Relaxed surfaces of CdTe (F-43m)

Miller indices refer to the conventional cell with roughly a = 6.5 Å. A slab's termination, or an adsorbate's site, needn't be the most stable one. Unless it was free, the lattice is the bulk crystal's, which may come from another functional.

A (110) slab (4 Cd and 4 Te atoms), relaxed in r2SCAN+rVV10:
8
Lattice="4.6104 0 0 0 6.5201 0 0 0 21.2956" pbc="T T F"
Te 2.305 1.606 6.938
Cd 0 0.342 7.832
Cd 2.305 3.096 9.297
Te 0 4.737 9.614
Te 2.305 1.477 11.682
Cd 0 6.356 11.998
Cd 2.305 3.603 13.463
Te 0 4.866 14.358

A (110) slab with S added as an adsorbate (8 Cd, 1 S and 8 Te atoms), relaxed in r2SCAN+rVV10 with the first 8 atoms held:
17
Lattice="4.6104 6.5201 0 -4.6104 6.5201 0 0 0 21.2956" pbc="T T F"
Te -2.305 8.126 5.688
Te 2.305 8.126 5.688
Cd 0 0.342 6.582
Cd 0 6.863 6.582
Cd -2.305 9.616 8.047
Cd 2.305 9.616 8.047
Te 0 4.737 8.364
Te 0 11.257 8.364
Te -2.355 7.965 10.394
Te 2.353 8.064 10.453
Cd 0.045 6.417 10.63
Cd -0.031 12.807 10.801
Cd -2.367 3.555 12.388
Cd 2.263 3.271 12.49
Te -0.156 11.318 13.17
Te -0.503 5.635 13.25
S 0.049 3.266 13.676

A (110) slab with S added as an adsorbate (8 Cd, 1 S and 8 Te atoms), relaxed in r2SCAN+rVV10 with the first 8 atoms held:
17
Lattice="4.6104 6.5201 0 -4.6104 6.5201 0 0 0 21.2956" pbc="T T F"
Te -2.305 8.126 5.688
Te 2.305 8.126 5.688
Cd 0 0.342 6.582
Cd 0 6.863 6.582
Cd -2.305 9.616 8.047
Cd 2.305 9.616 8.047
Te 0 4.737 8.364
Te 0 11.257 8.364
Te -2.315 7.974 10.374
Te 2.348 7.981 10.377
Cd 0.018 6.355 10.691
Cd 0.015 12.826 10.755
Cd -2.195 9.802 12.449
Cd 2.213 9.806 12.455
Te 0.008 11.352 13.138
S 0.054 6.109 13.159
Te 0.012 3.8 13.853

A (110) slab (8 Cd and 8 Te atoms), relaxed in r2SCAN+rVV10 with the first 8 atoms held:
16
Lattice="4.6104 6.5201 0 -4.6104 6.5201 0 0 0 21.2956" pbc="T T F"
Te -2.305 8.126 5.688
Te 2.305 8.126 5.688
Cd 0 0.342 6.582
Cd 0 6.863 6.582
Cd -2.305 9.616 8.047
Cd 2.305 9.616 8.047
Te 0 4.737 8.364
Te 0 11.257 8.364
Te -2.304 7.995 10.431
Te 2.305 7.994 10.431
Cd 0.001 12.877 10.749
Cd 0 6.354 10.751
Cd -2.303 3.6 12.212
Cd 2.309 3.601 12.212
Te 0.002 4.86 13.108
Te 0.003 11.382 13.107
